Relaxed surfaces of Ni5RhIn3Sn2Pb (Pmm2)

Miller indices refer to the conventional cell with roughly a = 4.4 Å, b = 5.2 Å, c = 9.1 Å. A slab's termination, or an adsorbate's site, needn't be the most stable one. Unless it was free, the lattice is the bulk crystal's, which may come from another functional.

A (100) slab (6 In, 10 Ni, 2 Pb, 2 Rh and 4 Sn atoms), relaxed in RPBE with the first 12 atoms held:
24
Lattice="5.3437 0 0 0 9.3253 0 0 0 21.2368" pbc="T T F"
Pb 2.672 6.249 5.785
In 0 1.536 5.852
In 2.672 2.997 5.91
In 0 7.842 5.922
Ni 0 0.003 8.232
Sn 2.672 0.011 8.232
Ni 1.32 2.263 8.232
Ni 4.024 2.263 8.232
Sn 0 4.628 8.232
Rh 2.672 4.631 8.232
Ni 1.299 7.055 8.232
Ni 4.045 7.055 8.232
In 0 1.546 10.498
In 2.672 3.042 10.499
Pb 2.672 6.241 10.515
In 0 7.836 10.491
Ni 0 0.001 12.657
Ni 1.323 2.274 12.673
Ni 4.021 2.274 12.673
Rh 2.672 4.632 12.702
Ni 1.302 7.045 12.695
Ni 4.042 7.045 12.695
Sn 2.672 9.323 13.022
Sn 0 4.646 13.055

A (100) slab (6 In, 10 Ni, 2 Pb, 2 Rh and 4 Sn atoms), relaxed in RPBE with the first 12 atoms held:
24
Lattice="5.3437 0 0 0 9.3253 0 0 0 21.2368" pbc="T T F"
Sn 2.672 0.001 5.7
Sn 0 4.648 5.702
Ni 1.304 7.05 6.04
Ni 4.04 7.05 6.04
Ni 0 0.007 6.063
Ni 1.322 2.275 6.055
Ni 4.021 2.275 6.055
Rh 2.672 4.638 6.054
In 0 1.547 8.232
In 2.672 3.011 8.232
Pb 2.672 6.267 8.232
In 0 7.851 8.232
Ni 0 0.017 10.461
Ni 1.312 2.269 10.469
Ni 4.032 2.269 10.469
Rh 2.672 4.643 10.534
Ni 1.317 7.052 10.494
Ni 4.027 7.052 10.494
Sn 2.672 0.001 10.639
Sn 0 4.656 10.635
In 2.672 2.978 12.824
In 0 7.855 12.8
In 0 1.543 12.881
Pb 2.672 6.256 12.984

A (100) slab with H added as an adsorbate (1 H, 12 In, 20 Ni, 4 Pb, 4 Rh and 8 Sn atoms), relaxed in RPBE with the first 24 atoms held:
49
Lattice="-10.6875 0 0 -5.3437 -9.3253 0 0 0 21.2368" pbc="T T F"
Pb -8.016 -3.076 5.785
Pb -2.672 -3.076 5.785
In -10.687 -7.789 5.852
In -5.344 -7.789 5.852
In -13.359 -6.329 5.91
In -8.016 -6.329 5.91
In -10.687 -1.483 5.922
In -5.344 -1.483 5.922
Sn -13.359 -9.314 8.232
Ni -10.687 -9.322 8.232
Sn -8.016 -9.314 8.232
Ni -5.344 -9.322 8.232
Ni -14.711 -7.062 8.232
Ni -12.008 -7.062 8.232
Ni -9.367 -7.062 8.232
Ni -6.664 -7.062 8.232
Rh -13.359 -4.695 8.232
Sn -10.687 -4.697 8.232
Rh -8.016 -4.695 8.232
Sn -5.344 -4.697 8.232
Ni -11.987 -2.27 8.232
Ni -9.388 -2.27 8.232
Ni -6.643 -2.27 8.232
Ni -4.045 -2.27 8.232
In -10.687 -7.778 10.487
In -5.344 -7.776 10.492
In -13.368 -6.291 10.496
In -8.007 -6.291 10.496
Pb -8.023 -3.082 10.501
Pb -2.664 -3.082 10.501
In -10.687 -1.471 10.49
In -5.344 -1.492 10.483
Ni -5.344 -0.001 12.646
Ni -12.013 -7.056 12.661
Ni -9.362 -7.056 12.661
Ni -14.697 -7.048 12.724
Ni -6.678 -7.048 12.724
Rh -13.358 -4.693 12.683
Rh -8.017 -4.693 12.683
Ni -11.989 -2.278 12.682
Ni -9.386 -2.278 12.682
Ni -6.646 -2.288 12.68
Ni -4.041 -2.288 12.68
Ni -10.687 -0.005 12.708
Sn -10.687 -4.682 13.019
Sn -5.344 -4.655 13.049
Sn -7.985 -0.019 13.009
Sn -2.703 -0.019 13.009
H -5.344 -7.807 13.463

A (100) slab with H added as an adsorbate (1 H, 12 In, 20 Ni, 4 Pb, 4 Rh and 8 Sn atoms), relaxed in RPBE with the first 24 atoms held:
49
Lattice="-10.6875 0 0 -5.3437 -9.3253 0 0 0 21.2368" pbc="T T F"
Pb -8.016 -3.076 5.785
Pb -2.672 -3.076 5.785
In -10.687 -7.789 5.852
In -5.344 -7.789 5.852
In -13.359 -6.329 5.91
In -8.016 -6.329 5.91
In -10.687 -1.483 5.922
In -5.344 -1.483 5.922
Sn -13.359 -9.314 8.232
Ni -10.687 -9.322 8.232
Sn -8.016 -9.314 8.232
Ni -5.344 -9.322 8.232
Ni -14.711 -7.062 8.232
Ni -12.008 -7.062 8.232
Ni -9.367 -7.062 8.232
Ni -6.664 -7.062 8.232
Rh -13.359 -4.695 8.232
Sn -10.687 -4.697 8.232
Rh -8.016 -4.695 8.232
Sn -5.344 -4.697 8.232
Ni -11.987 -2.27 8.232
Ni -9.388 -2.27 8.232
Ni -6.643 -2.27 8.232
Ni -4.045 -2.27 8.232
In -10.691 -7.782 10.486
In -5.343 -7.782 10.486
In -13.36 -6.273 10.498
In -8.017 -6.276 10.491
Pb -8.016 -3.067 10.503
Pb -2.673 -3.084 10.507
In -10.703 -1.492 10.493
In -5.329 -1.492 10.493
Ni -10.686 -9.318 12.648
Ni -5.348 -9.318 12.648
Ni -14.705 -7.046 12.657
Ni -12.017 -7.045 12.657
Ni -9.371 -7.037 12.66
Ni -6.663 -7.038 12.66
Rh -8.017 -4.679 12.689
Ni -9.392 -2.274 12.684
Ni -6.642 -2.273 12.683
Ni -4.033 -2.259 12.748
Ni -1.314 -2.259 12.748
Rh -13.361 -4.682 12.757
Sn -13.361 -9.324 12.99
Sn -8.017 -9.281 13.008
Sn -10.674 -4.685 13.044
Sn -5.361 -4.685 13.043
H -2.674 -3.044 13.508

A (100) slab with S added as an adsorbate (12 In, 20 Ni, 4 Pb, 4 Rh, 1 S and 8 Sn atoms), relaxed in RPBE with the first 24 atoms held:
49
Lattice="-10.6875 0 0 -5.3437 -9.3253 0 0 0 21.2368" pbc="T T F"
Pb -8.016 -3.076 5.785
Pb -2.672 -3.076 5.785
In -10.687 -7.789 5.852
In -5.344 -7.789 5.852
In -13.359 -6.329 5.91
In -8.016 -6.329 5.91
In -10.687 -1.483 5.922
In -5.344 -1.483 5.922
Sn -13.359 -9.314 8.232
Ni -10.687 -9.322 8.232
Sn -8.016 -9.314 8.232
Ni -5.344 -9.322 8.232
Ni -14.711 -7.062 8.232
Ni -12.008 -7.062 8.232
Ni -9.367 -7.062 8.232
Ni -6.664 -7.062 8.232
Rh -13.359 -4.695 8.232
Sn -10.687 -4.697 8.232
Rh -8.016 -4.695 8.232
Sn -5.344 -4.697 8.232
Ni -11.987 -2.27 8.232
Ni -9.388 -2.27 8.232
Ni -6.643 -2.27 8.232
Ni -4.045 -2.27 8.232
In -10.701 -7.788 10.486
In -5.33 -7.788 10.486
In -13.359 -6.262 10.5
In -8.016 -6.289 10.479
Pb -8.015 -3.066 10.499
In -10.709 -1.504 10.495
In -5.322 -1.504 10.495
Pb -2.672 -3.094 10.553
Ni -16.019 -9.316 12.657
Ni -10.699 -9.316 12.657
Ni -14.692 -7.053 12.667
Ni -12.026 -7.053 12.667
Ni -9.369 -7.047 12.653
Ni -6.662 -7.047 12.653
Rh -8.015 -4.694 12.676
Ni -9.372 -2.28 12.686
Ni -6.658 -2.28 12.686
Ni -11.949 -2.256 12.805
Ni -4.081 -2.255 12.805
Rh -13.359 -4.703 12.856
Sn -8.015 -9.264 12.953
Sn -10.644 -4.732 13.032
Sn -5.387 -4.732 13.033
Sn -8.015 -0.007 12.998
S -2.672 -2.897 14.358

A (100) slab with S added as an adsorbate (12 In, 20 Ni, 4 Pb, 4 Rh, 1 S and 8 Sn atoms), relaxed in RPBE with the first 24 atoms held:
49
Lattice="-10.6875 0 0 -5.3437 -9.3253 0 0 0 21.2368" pbc="T T F"
Pb -8.016 -3.076 5.785
Pb -2.672 -3.076 5.785
In -10.687 -7.789 5.852
In -5.344 -7.789 5.852
In -13.359 -6.329 5.91
In -8.016 -6.329 5.91
In -10.687 -1.483 5.922
In -5.344 -1.483 5.922
Sn -13.359 -9.314 8.232
Ni -10.687 -9.322 8.232
Sn -8.016 -9.314 8.232
Ni -5.344 -9.322 8.232
Ni -14.711 -7.062 8.232
Ni -12.008 -7.062 8.232
Ni -9.367 -7.062 8.232
Ni -6.664 -7.062 8.232
Rh -13.359 -4.695 8.232
Sn -10.687 -4.697 8.232
Rh -8.016 -4.695 8.232
Sn -5.344 -4.697 8.232
Ni -11.987 -2.27 8.232
Ni -9.388 -2.27 8.232
Ni -6.643 -2.27 8.232
Ni -4.045 -2.27 8.232
In -10.687 -7.789 10.471
In -5.343 -7.805 10.498
In -13.371 -6.285 10.485
In -8.004 -6.285 10.485
Pb -8.034 -3.081 10.514
Pb -2.653 -3.081 10.514
In -10.687 -1.484 10.526
In -5.344 -1.516 10.476
Ni -12.001 -7.064 12.648
Ni -9.374 -7.065 12.648
Ni -5.343 -0.006 12.631
Ni -14.701 -7.055 12.665
Ni -6.673 -7.055 12.665
Rh -13.361 -4.716 12.694
Rh -8.013 -4.716 12.694
Ni -6.635 -2.297 12.685
Ni -4.053 -2.297 12.685
Ni -5.343 -9.302 12.76
Ni -9.331 -2.308 12.793
Ni -1.356 -2.308 12.793
Sn -13.303 -9.31 12.957
Sn -8.072 -9.31 12.957
Sn -10.687 -4.756 13.016
Sn -5.343 -4.692 13.029
S -10.687 -1.527 14.334

A (100) slab with S added as an adsorbate (12 In, 20 Ni, 4 Pb, 4 Rh, 1 S and 8 Sn atoms), relaxed in RPBE with the first 24 atoms held:
49
Lattice="-10.6875 0 0 -5.3437 -9.3253 0 0 0 21.2368" pbc="T T F"
Pb -8.016 -3.076 5.785
Pb -2.672 -3.076 5.785
In -10.687 -7.789 5.852
In -5.344 -7.789 5.852
In -13.359 -6.329 5.91
In -8.016 -6.329 5.91
In -10.687 -1.483 5.922
In -5.344 -1.483 5.922
Sn -13.359 -9.314 8.232
Ni -10.687 -9.322 8.232
Sn -8.016 -9.314 8.232
Ni -5.344 -9.322 8.232
Ni -14.711 -7.062 8.232
Ni -12.008 -7.062 8.232
Ni -9.367 -7.062 8.232
Ni -6.664 -7.062 8.232
Rh -13.359 -4.695 8.232
Sn -10.687 -4.697 8.232
Rh -8.016 -4.695 8.232
Sn -5.344 -4.697 8.232
Ni -11.987 -2.27 8.232
Ni -9.388 -2.27 8.232
Ni -6.643 -2.27 8.232
Ni -4.045 -2.27 8.232
In -10.671 -7.761 10.493
In -5.361 -7.761 10.493
In -13.359 -6.296 10.481
In -8.016 -6.274 10.544
Pb -8.016 -3.09 10.497
Pb -2.672 -3.068 10.486
In -10.673 -1.475 10.476
In -5.358 -1.475 10.476
Ni -16.019 -9.319 12.65
Ni -10.7 -9.319 12.65
Ni -14.694 -7.036 12.659
Ni -12.024 -7.036 12.659
Rh -13.359 -4.677 12.668
Ni -11.985 -2.272 12.669
Ni -9.372 -2.258 12.68
Ni -6.659 -2.258 12.68
Ni -4.046 -2.272 12.669
Ni -9.417 -7.066 12.765
Ni -6.614 -7.066 12.765
Rh -8.016 -4.646 12.818
Sn -2.672 -0.05 12.943
Sn -13.359 -9.303 12.987
Sn -10.73 -4.613 13.015
Sn -5.301 -4.613 13.015
S -8.016 -6.424 14.328
